Relaxed crystal structures

NaInCr2O8·2H2O (C2/m), relaxed in r2SCAN:
{"group": "C2/m", "cell": {"a": 10.773, "b": 5.608, "c": 7.323, "beta": 112.5}, "sites": [["Na", "2a", 0, 0, 0], ["In", "2c", 0, 0, 0.5], ["Cr", "4i", 0.3861, 0, 0.1765], ["O", "4i", 0.2105, 0, 0.5603], ["O", "4i", 0.2511, 0, 0.2223], ["O", "4i", 0.3484, 0, 0.943], ["O", "8j", 0.0231, 0.2547, 0.7278], ["H", "4i", 0.2456, 0, 0.455], ["H", "4i", 0.2797, 0, 0.6946]]}

CrO2H (Pnnm), relaxed in r2SCAN:
{"group": "Pnnm", "cell": {"a": 4.863, "b": 4.282, "c": 2.937}, "sites": [["Cr", "2a", 0, 0, 0], ["O", "4g", 0.3578, 0.2299, 0], ["H", "2d", 0.5, 0, 0]]}

CrO2H (Pnma), relaxed in r2SCAN:
{"group": "Pbnm", "cell": {"a": 4.464, "b": 9.826, "c": 2.954}, "sites": [["Cr", "4c", 0.0469, 0.8604, 0.25], ["O", "4c", 0.6941, 0.1955, 0.25], ["O", "4c", 0.2048, 0.0562, 0.25], ["H", "4c", 0.4143, 0.0945, 0.25]]}

CrGeO3(OH) (Pm), relaxed in r2SCAN:
{"group": "Pm", "cell": {"a": 4.749, "b": 2.859, "c": 4.392, "beta": 92.18}, "sites": [["Cr", "1a", 0, 0, 0], ["Ge", "1b", 0.521, 0.5, 0.4784], ["O", "1a", 0.3449, 0, 0.2678], ["O", "1a", 0.6674, 0, 0.7137], ["O", "1b", 0.1648, 0.5, 0.7352], ["O", "1b", 0.8442, 0.5, 0.243], ["H", "1b", 0.0361, 0.5, 0.5466]]}

CrSiO3(OH) (Pm), relaxed in r2SCAN:
{"group": "Pm", "cell": {"a": 4.61, "b": 2.722, "c": 4.348, "beta": 92.1}, "sites": [["Cr", "1a", 0, 0, 0], ["Si", "1b", 0.5192, 0.5, 0.4801], ["O", "1a", 0.3516, 0, 0.277], ["O", "1a", 0.6611, 0, 0.7035], ["O", "1b", 0.1764, 0.5, 0.725], ["O", "1b", 0.8299, 0.5, 0.2521], ["H", "1b", 0.0352, 0.5, 0.5403]]}

CoGeO3(OH) (Pm), no spin, relaxed in r2SCAN:
{"group": "Pm", "cell": {"a": 4.684, "b": 2.836, "c": 4.222, "beta": 92.21}, "sites": [["Co", "1a", 0, 0, 0], ["Ge", "1b", 0.5197, 0.5, 0.4804], ["O", "1a", 0.3387, 0, 0.268], ["O", "1a", 0.6692, 0, 0.7234], ["O", "1b", 0.1564, 0.5, 0.7518], ["O", "1b", 0.8529, 0.5, 0.2393], ["H", "1b", 0.0305, 0.5, 0.5489]]}

CoGeO3(OH) (P21), no spin, relaxed in r2SCAN:
{"group": "P2_1", "cell": {"a": 4.205, "b": 4.571, "c": 5.756, "beta": 90.47}, "sites": [["Co", "2a", 0.7433, 0, 0.8746], ["Ge", "2a", 0.7431, 0.0134, 0.3854], ["O", "2a", 0.9979, 0.3518, 0.8746], ["O", "2a", 0.4943, 0.6534, 0.8735], ["O", "2a", 0.0273, 0.3356, 0.375], ["O", "2a", 0.4834, 0.6718, 0.3715], ["H", "2a", 0.7967, 0.4826, 0.8752]]}

CoCrGe2O6(OH)2 (P1), relaxed in r2SCAN:
{"group": "P1", "cell": {"a": 4.253, "b": 4.632, "c": 5.825, "alpha": 90.01, "beta": 90.58, "gamma": 89.87}, "sites": [["Cr", "1a", 0.7433, 0, 0.8746], ["Co", "1a", 0.2627, 0.5025, 0.1309], ["Ge", "1a", 0.7489, 0.0179, 0.3868], ["Ge", "1a", 0.2628, 0.5172, 0.613], ["O", "1a", 0.0105, 0.3596, 0.8772], ["O", "1a", 0.4905, 0.6516, 0.8748], ["O", "1a", 0.0318, 0.3394, 0.3782], ["O", "1a", 0.4898, 0.6764, 0.3747], ["O", "1a", 0.0114, 0.8536, 0.1347], ["O", "1a", 0.5117, 0.1589, 0.1346], ["O", "1a", 0.9791, 0.8358, 0.6212], ["O", "1a", 0.5232, 0.1812, 0.6238], ["H", "1a", 0.8127, 0.4842, 0.8769], ["H", "1a", 0.2071, 0.9828, 0.138]]}

Co2MnCrO6(OH)2 (P1), relaxed in r2SCAN:
{"group": "P1", "cell": {"a": 4.203, "b": 4.575, "c": 5.718, "alpha": 89.83, "beta": 90.26, "gamma": 90.21}, "sites": [["Co", "1a", 0.7433, 0, 0.8746], ["Co", "1a", 0.2572, 0.4986, 0.1273], ["Cr", "1a", 0.7482, 0.011, 0.3868], ["Mn", "1a", 0.2559, 0.5098, 0.6191], ["O", "1a", 0.9944, 0.3514, 0.8772], ["O", "1a", 0.5009, 0.6534, 0.8766], ["O", "1a", 0.0231, 0.3327, 0.3747], ["O", "1a", 0.4843, 0.67, 0.3749], ["O", "1a", 0.0081, 0.8494, 0.122], ["O", "1a", 0.501, 0.1545, 0.1242], ["O", "1a", 0.9792, 0.834, 0.6273], ["O", "1a", 0.5134, 0.1721, 0.6292], ["H", "1a", 0.7938, 0.4841, 0.8785], ["H", "1a", 0.2086, 0.9821, 0.1185]]}

CoO(OH) (Pmn21), no spin, relaxed in r2SCAN:
{"group": "Pmn2_1", "cell": {"a": 2.84, "b": 4.137, "c": 4.637}, "sites": [["Co", "2a", 0, 0.2431, 0], ["O", "2a", 0, 0.4926, 0.3521], ["O", "2a", 0, 0.0095, 0.6461], ["H", "2a", 0, 0.2802, 0.4871]]}

Co3CrO5(OH)3 (Pm), relaxed in r2SCAN:
{"group": "Pm", "cell": {"a": 4.177, "b": 5.722, "c": 4.61, "beta": 91.46}, "sites": [["Cr", "1a", 0.745, 0, 0.008], ["Co", "1b", 0.7468, 0.5, -0.0017], ["Co", "2c", 0.2615, 0.2477, 0.4969], ["O", "1b", 0.998, 0.5, 0.351], ["O", "1b", 0.5115, 0.5, 0.6449], ["O", "1a", 0.0248, 0, 0.3291], ["O", "1a", 0.4928, 0, 0.6656], ["O", "2c", 0.0118, 0.2555, 0.8458], ["O", "2c", 0.5001, 0.255, 0.1521], ["H", "1b", 0.7945, 0.5, 0.4829], ["H", "2c", 0.2168, 0.2585, 0.9811]]}
